Relaxed structures: P63/mmc AgCoO2(0001) on P312 SrGeTeO6(0001)

6 cells of AgCoO2(0001) on 2 of SrGeTeO6(0001), with [1-100] along [2-1-10]; the film is strained by +2.5% and +2.5% in the plane and −0.8% along its normal. The learned potential PET-MAD placed the film on the substrate, for up to three pairs of terminations. DFT then relaxed up to 6 Å on each side of the interface, with the rest of the substrate held and the rest of the film rigid, and the same atoms of each slab alone.

The interface (24 Ag, 24 Co, 8 Ge, 96 O, 8 Sr and 8 Te atoms), relaxed in r2SCAN+rVV10:
168
Lattice="-2.5336 4.3884 0 -7.6009 -4.3884 0 0 0 60.48" pbc="T T F"
Sr -10.077 -0.023 7.628
O -6.67 -2.678 8.826
O -9.118 -1.751 8.782
O -4.068 -1.63 8.835
O -7.127 -0.027 8.752
O -4.064 1.725 8.795
O -1.886 -0.025 8.857
Ge -7.582 -1.424 9.918
Te -2.56 1.442 9.94
Te -7.565 1.483 9.866
Ge -5.075 2.885 9.88
O -8.542 -2.694 10.977
O -6.032 -1.638 10.963
O -3.134 -0.051 10.997
O -8.235 0.005 10.969
O -5.984 1.631 10.981
O -3.509 2.743 11.001
Sr -7.599 -4.38 12.617
Sr -5.067 -0.01 12.615
O -6.648 -2.711 14.239
O -9.159 -1.664 14.239
O -4.092 -1.664 14.239
O -6.996 -0.013 14.239
O -1.929 -0.013 14.239
O -4.114 1.677 14.239
Te -5.067 -2.926 15.314
Ge -7.601 -1.463 15.314
Ge -2.534 -1.463 15.314
Te -2.534 1.463 15.314
O -8.554 -2.711 16.389
O -6.043 -1.664 16.389
O -8.206 -0.013 16.389
O -3.139 -0.013 16.389
O -6.02 1.677 16.389
O -3.509 2.724 16.389
Sr -5.067 0 18.013
Sr 0 0 18.013
O -6.648 -2.711 19.637
O -9.159 -1.664 19.637
O -4.092 -1.664 19.637
O -6.996 -0.013 19.637
O -1.929 -0.013 19.637
O -4.114 1.677 19.637
Te -5.067 -2.926 20.712
Ge -7.601 -1.463 20.712
Ge -2.534 -1.463 20.712
Te -2.534 1.463 20.712
O -8.554 -2.711 21.787
O -6.043 -1.664 21.787
O -8.206 -0.013 21.787
O -3.139 -0.013 21.787
O -6.02 1.677 21.787
O -3.509 2.724 21.787
Sr -7.602 -4.374 23.414
Sr -5.072 -0.002 23.411
O -6.623 -2.671 25.004
O -9.149 -1.682 24.986
O -4.09 -1.644 25.046
O -7.001 0.017 25.033
O -1.964 -0.029 25.001
O -4.144 1.687 25.029
Te -5.067 -2.891 26.131
Ge -7.588 -1.451 26.059
Ge -2.559 -1.452 26.12
Te -2.546 1.453 26.068
O -8.516 -2.744 27.093
O -8.279 -0.022 27.118
O -3.492 2.79 27.114
O -6.055 -1.619 27.193
O -3.164 0.007 27.189
O -6.019 1.682 27.229
Ag -8.451 -2.888 29.186
Sr -4.977 -0.146 29.226
Ag -8.47 0.03 29.192
Ag -3.41 2.975 29.189
O -5.89 -1.497 31.101
O -3.348 -0.03 31.1
O -5.868 1.4 31.077
O -8.426 -2.947 31.217
O -8.433 -0.027 31.211
O -3.351 2.908 31.209
Co -4.189 -1.51 32.047
Co -6.721 -2.936 32.104
Co -9.27 -1.486 32.131
Co -6.711 -0.033 32.076
Co -1.687 -0.03 32.103
Co -4.207 1.414 32.076
O -7.563 -1.482 33.029
O -10.118 -0.017 33.038
O -5.032 -0.049 32.993
O -7.556 1.439 33.007
O -2.526 1.426 33.028
O -5.058 2.882 33.006
Ag -7.576 -1.494 35.113
Ag -10.11 -0.032 35.113
Ag -5.042 -0.032 35.113
Ag -7.576 1.431 35.113
Ag -2.509 1.431 35.113
Ag -5.042 2.894 35.113
O -7.576 -1.495 37.21
O -10.11 -0.032 37.21
O -5.042 -0.032 37.21
O -7.576 1.43 37.21
O -2.509 1.43 37.21
O -5.042 2.893 37.21
Co -6.731 -2.958 38.149
Co -9.264 -1.495 38.149
Co -4.197 -1.495 38.149
Co -6.731 -0.032 38.149
Co -1.663 -0.032 38.149
Co -4.197 1.43 38.149
O -8.42 -2.958 39.089
O -5.886 -1.496 39.089
O -8.42 -0.033 39.089
O -3.353 -0.033 39.089
O -5.886 1.43 39.089
O -3.353 2.893 39.089
Ag -8.417 -2.957 41.186
Ag -5.883 -1.494 41.186
Ag -8.417 -0.032 41.186
Ag -3.35 -0.032 41.186
Ag -5.883 1.431 41.186
Ag -3.35 2.894 41.186
O -8.418 -2.957 43.283
O -5.884 -1.494 43.283
O -8.418 -0.032 43.283
O -3.351 -0.032 43.283
O -5.884 1.431 43.283
O -3.351 2.894 43.283
Co -6.73 -2.957 44.222
Co -9.264 -1.495 44.222
Co -4.196 -1.495 44.222
Co -6.73 -0.032 44.222
Co -1.663 -0.032 44.222
Co -4.196 1.431 44.222
O -7.575 -1.494 45.161
O -10.108 -0.032 45.161
O -5.041 -0.032 45.161
O -7.575 1.431 45.161
O -2.508 1.431 45.161
O -5.041 2.894 45.161
Ag -7.576 -1.494 47.258
Ag -10.11 -0.032 47.258
Ag -5.042 -0.032 47.258
Ag -7.576 1.431 47.258
Ag -2.509 1.431 47.258
Ag -5.042 2.894 47.258
O -7.569 -1.513 49.343
O -5.035 -0.051 49.343
O -2.502 1.412 49.343
O -10.12 -0.02 49.362
O -7.586 1.443 49.362
O -5.053 2.906 49.362
Co -9.269 -1.495 50.244
Co -6.735 -0.033 50.244
Co -4.201 1.43 50.244
Co -6.731 -2.965 50.298
Co -4.197 -1.502 50.298
Co -1.663 -0.039 50.298
O -8.437 -2.933 51.219
O -5.904 -1.471 51.219
O -8.406 -0.063 51.178
O -3.37 -0.008 51.219
O -5.873 1.4 51.178
O -3.339 2.863 51.178
Ag -7.643 -1.375 52.859
Ag -5.109 0.088 52.859
Ag -2.575 1.55 52.859

The strained slab of P63/mmc AgCoO2(0001) alone (24 Ag, 24 Co and 48 O atoms), relaxed in r2SCAN+rVV10:
96
Lattice="-2.5336 4.3884 0 -7.6009 -4.3884 0 0 0 38.4" pbc="T T F"
Ag -7.59 -1.518 7.486
Ag -10.1 -0.039 7.462
Ag -2.473 1.436 7.487
O -5.94 -1.484 9.22
O -3.327 0.024 9.221
O -8.423 -2.943 9.309
O -8.445 -0.035 9.259
O -5.888 1.442 9.251
O -3.33 2.918 9.259
Co -4.197 -1.487 10.103
Co -6.72 -0.001 10.146
Co -4.222 1.441 10.146
Co -6.721 -2.925 10.188
Co -9.273 -1.471 10.216
Co -1.689 -0.02 10.188
O -7.568 -1.468 11.115
O -10.112 -0.018 11.123
O -5.046 -0.016 11.072
O -2.528 1.442 11.115
O -7.568 1.469 11.082
O -5.071 2.911 11.082
Ag -7.58 -1.474 13.193
Ag -10.113 -0.011 13.193
Ag -5.046 -0.011 13.193
Ag -7.58 1.452 13.193
Ag -2.513 1.452 13.193
Ag -5.046 2.915 13.193
O -7.58 -1.475 15.291
O -10.114 -0.012 15.291
O -5.046 -0.012 15.291
O -7.58 1.451 15.291
O -2.513 1.451 15.291
O -5.046 2.914 15.291
Co -6.735 -2.937 16.23
Co -9.268 -1.475 16.23
Co -4.201 -1.475 16.23
Co -6.735 -0.012 16.23
Co -1.667 -0.012 16.23
Co -4.201 1.451 16.23
O -8.424 -2.938 17.169
O -5.89 -1.475 17.169
O -8.424 -0.012 17.169
O -3.356 -0.012 17.169
O -5.89 1.451 17.169
O -3.356 2.913 17.169
Ag -8.421 -2.937 19.267
Ag -5.887 -1.474 19.267
Ag -8.421 -0.011 19.267
Ag -3.353 -0.011 19.267
Ag -5.887 1.452 19.267
Ag -3.353 2.914 19.267
O -8.422 -2.937 21.363
O -5.888 -1.474 21.363
O -8.422 -0.011 21.363
O -3.355 -0.011 21.363
O -5.888 1.452 21.363
O -3.355 2.914 21.363
Co -6.734 -2.937 22.302
Co -9.268 -1.474 22.302
Co -4.2 -1.474 22.302
Co -6.734 -0.011 22.302
Co -1.667 -0.011 22.302
Co -4.2 1.451 22.302
O -7.579 -1.474 23.241
O -10.112 -0.011 23.241
O -5.045 -0.011 23.241
O -7.579 1.452 23.241
O -2.511 1.452 23.241
O -5.045 2.914 23.241
Ag -7.58 -1.474 25.338
Ag -10.113 -0.011 25.338
Ag -5.046 -0.011 25.338
Ag -7.58 1.452 25.338
Ag -2.513 1.452 25.338
Ag -5.046 2.915 25.338
O -7.573 -1.493 27.423
O -10.124 0.001 27.443
O -5.039 -0.03 27.423
O -2.506 1.433 27.423
O -7.59 1.463 27.443
O -5.057 2.926 27.443
Co -9.273 -1.475 28.324
Co -6.739 -0.012 28.324
Co -4.205 1.45 28.324
Co -6.734 -2.944 28.379
Co -4.201 -1.481 28.379
Co -1.667 -0.018 28.379
O -8.441 -2.913 29.299
O -5.908 -1.45 29.299
O -8.41 -0.042 29.259
O -3.374 0.013 29.299
O -5.877 1.421 29.259
O -3.343 2.884 29.259
Ag -7.646 -1.355 30.939
Ag -5.113 0.108 30.939
Ag -2.579 1.571 30.939
